Relaxed structures from a DFT study of In on Si's site at the Frank partial of interstitial type in Si (Fd-3m)

They can include metastable forms and reference structures, such as a clean host or a free molecule. Learned potentials proposed many of the starting structures, and made any amorphous part.

The defect in the dipole's cell (InSi623, charge +1), relaxed in r2SCAN:
624
Lattice="20.0514 -20.3168 -0.0005 20.2121 20.3168 -0.0013 0 0 15.3992" pbc="T T T"
Si 25.353 -12.409 0.015
Si 25.368 -10.069 0.046
Si 18.649 -9.761 0.018
Si 14.121 -9.157 0.007
Si 20.898 -9.016 0.034
Si 14.141 -6.766 0.043
Si 27.852 2.921 0.047
Si 25.564 6.803 0.035
Si 18.801 9.018 0.034
Si 25.581 9.195 0.002
Si 21.047 9.772 0.014
Si 14.336 12.39 0.021
Si 27.653 -9.552 0.086
Si 27.653 -7.177 0.089
Si 20.925 -6.664 0.067
Si 29.931 -6.653 0.076
Si 23.204 -5.981 0.081
Si 16.378 -5.896 0.063
Si 29.959 -4.289 0.076
Si 23.253 -3.603 0.112
Si 16.394 -3.517 0.111
Si 25.54 -2.895 0.123
Si 11.805 -2.81 0.118
Si 18.675 -2.738 0.115
Si 25.424 -0.459 0.149
Si 27.577 0.469 0.149
Si 21.049 2.751 0.113
Si 23.326 3.536 0.1
Si 16.459 3.599 0.128
Si 23.335 5.918 0.056
Si 16.5 5.974 0.09
Si 9.779 6.549 0.123
Si 18.778 6.666 0.069
Si 12.045 7.125 0.108
Si 12.043 9.504 0.088
Si 14.324 10.046 0.053
Si 18.732 -0.366 0.181
Si 21.014 0.378 0.173
Si 14.172 2.888 0.158
Si 9.759 4.154 0.171
Si 14.183 0.469 0.271
Si 11.92 -0.297 0.424
Si 8.293 -1.336 1.474
Si 6.004 -1.135 1.602
Si 31.208 1.319 1.577
Si 5.946 1.125 1.66
Si 33.534 1.134 1.699
Si 3.834 1.953 1.749
Si 22.07 18.35 1.743
Si 19.726 -19.149 1.767
Si 6.384 -4.759 1.844
Si 8.504 -3.63 1.842
Si 35.744 -1.938 1.799
Si 33.602 -1.123 1.76
Si 37.789 1.978 1.756
Si 31.153 3.657 1.848
Si 22.123 16.009 1.841
Si 19.92 19.157 1.769
Si 24.114 -16.066 1.875
Si 17.553 -15.997 1.852
Si 19.748 -15.207 1.866
Si 26.44 -13.262 1.94
Si 13.072 -13.2 1.878
Si 19.749 -12.876 1.903
Si 15.261 -12.229 1.896
Si 21.984 -12.154 1.92
Si 15.275 -9.869 1.929
Si 10.814 -9.559 1.896
Si 17.506 -9.016 1.946
Si 10.86 -7.182 1.89
Si 33.324 -4.744 1.903
Si 35.612 -4.249 1.88
Si 6.359 4.731 1.898
Si 33.288 4.786 1.852
Si 28.846 7.236 1.891
Si 22.197 9.036 1.941
Si 28.89 9.613 1.893
Si 24.422 9.9 1.923
Si 17.705 12.15 1.92
Si 24.43 12.256 1.888
Si 19.937 12.883 1.899
Si 13.248 13.245 1.947
Si 26.613 13.233 1.868
Si 19.93 15.215 1.861
Si 28.74 -10.459 2.018
Si 22.006 -9.82 1.956
Si 24.282 -9.205 1.974
Si 31.004 -7.529 2.022
Si 24.302 -6.845 2
Si 17.528 -6.654 1.984
Si 26.582 -6.254 2.017
Si 12.985 -6.025 1.971
Si 19.794 -5.881 1.997
Si 26.641 -3.857 2.03
Si 12.975 -3.59 2.033
Si 19.833 -3.516 2.034
Si 22.128 -2.787 2.045
Si 15.239 -2.735 2.043
In 28.726 -0.864 2.004
Si 24.496 2.756 2.031
Si 19.894 3.529 2.034
Si 26.748 3.633 2.022
Si 19.922 5.893 1.996
Si 26.728 6.071 1.967
Si 13.112 6.195 2.037
Si 22.183 6.673 1.977
Si 15.391 6.819 2.012
Si 8.694 7.48 2.033
Si 15.412 9.182 1.98
Si 17.686 9.814 1.956
Si 10.958 10.415 2.018
Si 28.976 -3.431 2.051
Si 22.178 -0.411 2.108
Si 17.587 0.421 2.111
Si 24.468 0.355 2.137
Si 17.606 2.796 2.055
Si 10.794 3.149 2.131
Si 13.075 3.79 2.074
Si 15.317 -0.342 2.169
Si 10.878 0.714 2.425
Si 8.822 -0.068 3.337
Si 5.023 -1.923 3.549
Si 30.717 0.211 3.613
Si 7.146 1.594 3.579
Si 34.62 1.949 3.584
Si 20.743 -18.345 3.694
Si 32.378 -1.575 3.694
Si 2.866 -1.158 3.657
Si 36.811 -1.144 3.689
Si 2.83 1.154 3.672
Si 36.778 1.17 3.666
Si 18.902 18.353 3.694
Si 20.825 -16.003 3.785
Si 23.043 -15.269 3.802
Si 16.46 -15.224 3.78
Si 23.075 -12.956 3.842
Si 16.43 -12.901 3.817
Si 18.645 -12.096 3.831
Si 11.962 -10.209 3.824
Si 9.711 -6.53 3.805
Si 5.178 -4.211 3.76
Si 9.729 -4.142 3.789
Si 32.249 -3.893 3.839
Si 7.443 3.877 3.82
Si 30.003 4.236 3.814
Si 34.498 4.241 3.768
Si 29.999 6.611 3.815
Si 32.136 7.747 3.809
Si 25.582 9.197 3.85
Si 27.742 10.265 3.819
Si 21.05 12.113 3.826
Si 27.786 12.628 3.798
Si 23.261 12.926 3.809
Si 16.613 12.953 3.842
Si 23.222 15.247 3.771
Si 16.638 15.267 3.804
Si 18.851 16.01 3.782
Si 25.355 -12.405 3.866
Si 25.371 -10.064 3.899
Si 18.655 -9.754 3.868
Si 27.656 -9.544 3.94
Si 14.125 -9.153 3.858
Si 20.906 -9.007 3.884
Si 14.143 -6.763 3.892
Si 20.94 -6.653 3.917
Si 23.225 -5.97 3.931
Si 16.38 -5.894 3.912
Si 23.334 3.537 3.945
Si 23.337 5.919 3.904
Si 16.5 5.975 3.939
Si 18.778 6.667 3.918
Si 25.566 6.806 3.886
Si 18.801 9.018 3.883
Si 12.042 9.505 3.942
Si 21.047 9.773 3.863
Si 14.323 10.046 3.903
Si 14.336 12.389 3.871
Si 27.654 -7.165 3.951
Si 29.926 -6.624 3.978
Si 29.955 -4.247 4.029
Si 23.29 -3.587 3.957
Si 16.397 -3.515 3.959
Si 25.606 -2.907 3.97
Si 11.805 -2.81 3.968
Si 18.68 -2.737 3.963
Si 25.766 -0.481 4.016
Si 18.738 -0.366 4.024
Si 21.024 0.379 4.013
Si 21.056 2.751 3.958
Si 14.171 2.888 4.007
Si 27.956 2.938 3.984
Si 16.459 3.6 3.977
Si 9.757 4.155 4.021
Si 9.778 6.549 3.974
Si 12.044 7.127 3.959
Si 14.182 0.469 4.12
Si 11.918 -0.297 4.274
Si 28.175 0.474 4.358
Si 8.29 -1.336 5.324
Si 6.001 -1.135 5.452
Si 5.943 1.126 5.509
Si 33.732 1.147 5.522
Si 31.468 1.457 5.488
Si 19.727 -19.147 5.614
Si 35.813 -1.953 5.609
Si 33.697 -1.116 5.556
Si 3.831 1.953 5.598
Si 37.791 1.982 5.602
Si 22.069 18.352 5.59
Si 19.919 19.159 5.613
Si 24.113 -16.066 5.724
Si 17.554 -15.993 5.7
Si 19.751 -15.203 5.713
Si 13.094 -13.174 5.734
Si 15.277 -12.213 5.749
Si 10.814 -9.557 5.748
Si 10.86 -7.181 5.741
Si 6.383 -4.758 5.694
Si 35.626 -4.256 5.73
Si 8.503 -3.629 5.691
Si 31.21 3.743 5.736
Si 6.359 4.732 5.749
Si 33.335 4.823 5.716
Si 28.89 9.619 5.747
Si 24.43 12.256 5.737
Si 19.937 12.884 5.747
Si 26.613 13.234 5.718
Si 19.931 15.215 5.709
Si 22.123 16.012 5.689
Si 26.441 -13.261 5.791
Si 19.754 -12.872 5.752
Si 21.99 -12.147 5.769
Si 15.284 -9.858 5.78
Si 22.015 -9.811 5.806
Si 24.292 -9.188 5.826
Si 17.513 -9.009 5.797
Si 17.534 -6.647 5.832
Si 12.985 -6.025 5.821
Si 19.8 -5.875 5.845
Si 33.334 -4.743 5.764
Si 19.923 5.893 5.843
Si 26.724 6.087 5.821
Si 22.183 6.673 5.824
Si 28.844 7.244 5.75
Si 22.198 9.035 5.79
Si 15.412 9.182 5.829
Si 17.685 9.815 5.805
Si 24.423 9.9 5.772
Si 17.704 12.151 5.769
Si 13.253 13.245 5.797
Si 28.742 -10.456 5.871
Si 31.009 -7.532 5.888
Si 24.319 -6.823 5.856
Si 26.602 -6.215 5.879
Si 26.652 -3.805 5.912
Si 12.975 -3.59 5.882
Si 19.843 -3.511 5.878
Si 22.143 -2.784 5.884
Si 15.239 -2.736 5.89
Si 22.226 -0.409 5.907
Si 24.544 0.356 5.931
Si 17.608 2.796 5.901
Si 24.507 2.759 5.868
Si 19.897 3.529 5.878
Si 26.743 3.658 5.889
Si 13.073 3.79 5.923
Si 13.111 6.196 5.888
Si 15.39 6.819 5.861
Si 8.694 7.482 5.884
Si 10.961 10.413 5.876
Si 28.925 -3.16 5.964
Si 15.318 -0.342 6.014
Si 17.59 0.42 5.953
Si 10.792 3.149 5.98
Si 10.873 0.713 6.274
Si 28.892 -0.708 6.352
Si 8.816 -0.067 7.188
Si 30.904 0.096 7.282
Si 5.02 -1.922 7.399
Si 7.139 1.594 7.431
Si 20.741 -18.344 7.545
Si 32.556 -1.584 7.505
Si 2.863 -1.158 7.507
Si 36.818 -1.145 7.535
Si 2.828 1.154 7.523
Si 36.818 1.169 7.533
Si 34.674 1.954 7.468
Si 18.908 18.353 7.543
Si 20.825 -16.002 7.634
Si 16.475 -15.219 7.636
Si 5.177 -4.21 7.609
Si 9.728 -4.141 7.639
Si 34.521 4.245 7.632
Si 27.784 12.631 7.649
Si 23.221 15.249 7.619
Si 18.857 16.01 7.633
Si 23.044 -15.267 7.652
Si 23.077 -12.953 7.692
Si 16.437 -12.897 7.67
Si 25.358 -12.399 7.716
Si 18.65 -12.095 7.682
Si 11.96 -10.214 7.675
Si 25.376 -10.056 7.749
Si 18.656 -9.754 7.718
Si 14.124 -9.154 7.708
Si 20.905 -9.009 7.734
Si 14.143 -6.763 7.742
Si 9.71 -6.529 7.656
Si 32.256 -3.875 7.683
Si 7.442 3.876 7.67
Si 29.966 4.21 7.671
Si 23.336 5.916 7.749
Si 29.988 6.594 7.67
Si 25.561 6.812 7.739
Si 32.129 7.74 7.661
Si 18.8 9.018 7.731
Si 25.579 9.202 7.702
Si 21.046 9.774 7.71
Si 27.74 10.269 7.672
Si 21.05 12.114 7.675
Si 14.339 12.389 7.721
Si 23.259 12.929 7.657
Si 16.616 12.952 7.693
Si 16.644 15.266 7.658
Si 27.661 -9.533 7.79
Si 27.661 -7.151 7.803
Si 20.933 -6.658 7.768
Si 29.924 -6.572 7.814
Si 23.213 -5.972 7.783
Si 16.381 -5.894 7.761
Si 23.264 -3.595 7.816
Si 16.399 -3.515 7.805
Si 25.55 -2.888 7.839
Si 11.805 -2.811 7.817
Si 18.682 -2.736 7.806
Si 21.047 0.378 7.835
Si 21.056 2.75 7.802
Si 27.909 2.855 7.818
Si 23.332 3.53 7.789
Si 16.457 3.599 7.822
Si 16.499 5.974 7.787
Si 9.778 6.549 7.824
Si 18.777 6.667 7.764
Si 12.044 7.125 7.811
Si 12.044 9.504 7.796
Si 14.325 10.045 7.753
Si 29.947 -4.171 7.861
Si 25.558 -0.462 7.942
Si 18.753 -0.366 7.855
Si 14.171 2.886 7.854
Si 9.757 4.154 7.871
Si 14.179 0.467 7.964
Si 11.916 -0.298 8.12
Si 27.801 0.328 8.143
Si 8.284 -1.335 9.175
Si 31.405 1.375 9.248
Si 5.994 -1.135 9.305
Si 33.748 -1.107 9.429
Si 5.936 1.125 9.363
Si 33.687 1.154 9.363
Si 22.068 18.351 9.443
Si 19.74 -19.148 9.475
Si 6.382 -4.756 9.544
Si 8.503 -3.628 9.542
Si 35.849 -1.95 9.475
Si 3.822 1.952 9.454
Si 37.809 1.982 9.471
Si 22.127 16.01 9.541
Si 19.919 19.158 9.468
Si 24.111 -16.066 9.575
Si 17.562 -15.993 9.556
Si 19.756 -15.203 9.567
Si 26.441 -13.259 9.64
Si 13.087 -13.192 9.581
Si 19.756 -12.872 9.604
Si 15.27 -12.222 9.598
Si 21.99 -12.147 9.62
Si 15.279 -9.866 9.63
Si 10.812 -9.559 9.598
Si 17.508 -9.014 9.646
Si 10.86 -7.182 9.59
Si 33.333 -4.741 9.607
Si 35.626 -4.251 9.58
Si 31.196 3.676 9.561
Si 6.358 4.733 9.598
Si 33.314 4.799 9.561
Si 28.836 7.24 9.599
Si 22.194 9.037 9.637
Si 28.887 9.616 9.597
Si 24.416 9.909 9.619
Si 17.708 12.148 9.619
Si 24.426 12.263 9.586
Si 19.939 12.883 9.598
Si 13.255 13.249 9.645
Si 26.611 13.237 9.568
Si 19.935 15.214 9.561
Si 28.743 -10.454 9.718
Si 22.014 -9.812 9.656
Si 24.29 -9.188 9.675
Si 31.005 -7.506 9.725
Si 24.313 -6.825 9.705
Si 17.527 -6.653 9.682
Si 26.594 -6.21 9.727
Si 12.985 -6.025 9.67
Si 19.79 -5.882 9.695
Si 12.976 -3.591 9.73
Si 19.824 -3.518 9.731
Si 22.112 -2.788 9.74
Si 15.239 -2.736 9.738
Si 17.603 2.795 9.747
Si 24.475 2.756 9.727
Si 19.889 3.528 9.722
Si 26.728 3.631 9.723
Si 19.919 5.893 9.69
Si 26.718 6.07 9.665
Si 13.114 6.189 9.735
Si 22.178 6.674 9.668
Si 15.393 6.817 9.71
Si 8.695 7.484 9.733
Si 15.415 9.18 9.678
Si 17.688 9.813 9.655
Si 10.958 10.429 9.718
Si 26.632 -3.801 9.757
Si 28.908 -3.156 9.814
Si 22.138 -0.411 9.789
Si 17.587 0.419 9.787
Si 24.4 0.357 9.825
Si 10.794 3.147 9.829
Si 13.076 3.786 9.771
Si 15.317 -0.343 9.855
Si 28.828 -0.712 10.109
Si 10.878 0.711 10.123
Si 8.821 -0.068 11.035
Si 30.851 0.077 11.085
Si 5.012 -1.922 11.254
Si 32.525 -1.587 11.331
Si 7.144 1.593 11.277
Si 34.642 1.945 11.312
Si 20.732 -18.346 11.414
Si 2.852 -1.159 11.365
Si 36.833 -1.143 11.403
Si 2.821 1.153 11.383
Si 36.795 1.17 11.384
Si 18.917 18.353 11.406
Si 20.825 -16.004 11.489
Si 23.043 -15.268 11.503
Si 16.467 -15.225 11.485
Si 23.076 -12.955 11.542
Si 16.432 -12.903 11.519
Si 18.645 -12.099 11.532
Si 11.959 -10.22 11.523
Si 9.71 -6.529 11.505
Si 5.176 -4.21 11.461
Si 9.729 -4.141 11.489
Si 32.249 -3.88 11.525
Si 7.443 3.876 11.518
Si 29.962 4.187 11.498
Si 34.51 4.238 11.478
Si 29.989 6.577 11.509
Si 32.125 7.733 11.506
Si 25.575 9.207 11.544
Si 27.738 10.271 11.519
Si 21.05 12.113 11.527
Si 27.784 12.632 11.497
Si 23.259 12.928 11.511
Si 16.618 12.951 11.542
Si 23.22 15.248 11.473
Si 16.647 15.265 11.504
Si 18.858 16.01 11.482
Si 25.356 -12.402 11.566
Si 25.373 -10.059 11.598
Si 18.652 -9.758 11.568
Si 27.659 -9.535 11.638
Si 14.121 -9.158 11.557
Si 20.901 -9.013 11.583
Si 27.657 -7.153 11.647
Si 14.139 -6.767 11.592
Si 20.926 -6.662 11.617
Si 23.205 -5.977 11.632
Si 16.375 -5.898 11.611
Si 23.304 3.544 11.635
Si 23.324 5.924 11.598
Si 16.501 5.973 11.638
Si 18.779 6.665 11.616
Si 25.549 6.821 11.573
Si 18.801 9.017 11.583
Si 12.046 9.498 11.631
Si 21.047 9.771 11.563
Si 14.326 10.043 11.6
Si 14.342 12.386 11.567
Si 29.92 -6.574 11.661
Si 29.938 -4.172 11.703
Si 23.247 -3.601 11.663
Si 16.39 -3.519 11.657
Si 25.531 -2.891 11.683
Si 11.807 -2.81 11.667
Si 18.668 -2.74 11.66
Si 18.703 -0.368 11.711
Si 20.966 0.38 11.692
Si 21.032 2.752 11.652
Si 27.894 2.846 11.653
Si 14.174 2.886 11.706
Si 16.461 3.597 11.674
Si 9.758 4.152 11.72
Si 9.779 6.547 11.672
Si 12.046 7.121 11.654
Si 25.516 -0.465 11.778
Si 14.19 0.467 11.816
Si 27.773 0.314 11.926
Si 11.923 -0.298 11.97
Si 8.29 -1.336 13.022
Si 31.359 1.357 13.074
Si 6.001 -1.135 13.152
Si 5.946 1.125 13.21
Si 33.644 1.145 13.207
Si 19.706 -19.148 13.337
Si 35.82 -1.95 13.323
Si 33.71 -1.117 13.269
Si 3.834 1.952 13.301
Si 37.763 1.975 13.337
Si 22.058 18.352 13.305
Si 19.904 19.158 13.338
Si 24.113 -16.067 13.425
Si 17.55 -15.998 13.407
Si 19.748 -15.208 13.417
Si 13.081 -13.198 13.428
Si 15.265 -12.227 13.446
Si 10.811 -9.56 13.445
Si 10.859 -7.183 13.439
Si 6.383 -4.758 13.394
Si 33.338 -4.749 13.443
Si 35.627 -4.254 13.424
Si 8.504 -3.629 13.391
Si 31.186 3.664 13.397
Si 6.359 4.731 13.447
Si 33.305 4.792 13.407
Si 28.837 7.236 13.436
Si 28.887 9.612 13.441
Si 24.43 12.256 13.439
Si 26.612 13.235 13.419
Si 19.93 15.215 13.414
Si 22.122 16.011 13.393
Si 26.44 -13.263 13.489
Si 19.749 -12.877 13.454
Si 21.985 -12.152 13.47
Si 15.275 -9.87 13.479
Si 22.009 -9.817 13.505
Si 24.285 -9.195 13.524
Si 17.504 -9.018 13.496
Si 31.014 -7.547 13.548
Si 17.523 -6.657 13.532
Si 12.984 -6.026 13.52
Si 19.785 -5.886 13.545
Si 26.693 3.67 13.528
Si 19.921 5.892 13.546
Si 26.705 6.092 13.494
Si 22.18 6.673 13.527
Si 22.196 9.035 13.491
Si 15.413 9.181 13.529
Si 17.686 9.814 13.506
Si 24.421 9.9 13.473
Si 17.704 12.151 13.472
Si 19.937 12.884 13.45
Si 13.256 13.241 13.489
Si 28.742 -10.462 13.564
Si 24.307 -6.832 13.553
Si 26.588 -6.223 13.573
Si 26.619 -3.814 13.593
Si 12.975 -3.591 13.582
Si 19.818 -3.523 13.582
Si 22.104 -2.792 13.59
Si 15.238 -2.736 13.592
Si 22.084 -0.415 13.617
Si 24.319 0.362 13.628
Si 17.604 2.795 13.604
Si 24.451 2.762 13.562
Si 19.891 3.528 13.583
Si 13.076 3.789 13.622
Si 13.113 6.194 13.585
Si 15.392 6.818 13.561
Si 8.694 7.479 13.581
Si 10.963 10.402 13.555
Si 28.89 -3.168 13.655
Si 15.316 -0.343 13.718
Si 17.585 0.42 13.659
Si 10.795 3.148 13.679
Si 28.788 -0.701 13.909
Si 10.88 0.712 13.972
Si 8.824 -0.069 14.884
Si 30.805 0.057 14.926
Si 5.024 -1.923 15.1
Si 7.148 1.593 15.128
Si 20.744 -18.346 15.249
Si 32.486 -1.601 15.179
Si 2.868 -1.158 15.21
Si 2.832 1.153 15.224
Si 34.553 1.927 15.19
Si 20.824 -16.005 15.336
Si 16.455 -15.232 15.335
Si 5.178 -4.211 15.31
Si 9.729 -4.142 15.339
Si 36.774 -1.148 15.27
Si 36.728 1.166 15.252
Si 29.96 4.196 15.329
Si 34.494 4.228 15.328
Si 27.785 12.628 15.347
Si 23.221 15.247 15.321
Si 18.85 16.011 15.335
Si 18.875 18.356 15.268
Si 23.042 -15.27 15.352
Si 23.073 -12.959 15.391
Si 16.424 -12.908 15.368
Si 18.639 -12.103 15.382
Si 11.959 -10.217 15.371
Si 9.71 -6.53 15.354
Si 32.253 -3.903 15.362
Si 7.444 3.877 15.369
Si 29.988 6.584 15.352
Si 32.124 7.737 15.352
Si 27.741 10.265 15.368
Si 21.05 12.113 15.377
Si 23.261 12.926 15.36
Si 16.612 12.955 15.395
Si 16.637 15.27 15.357
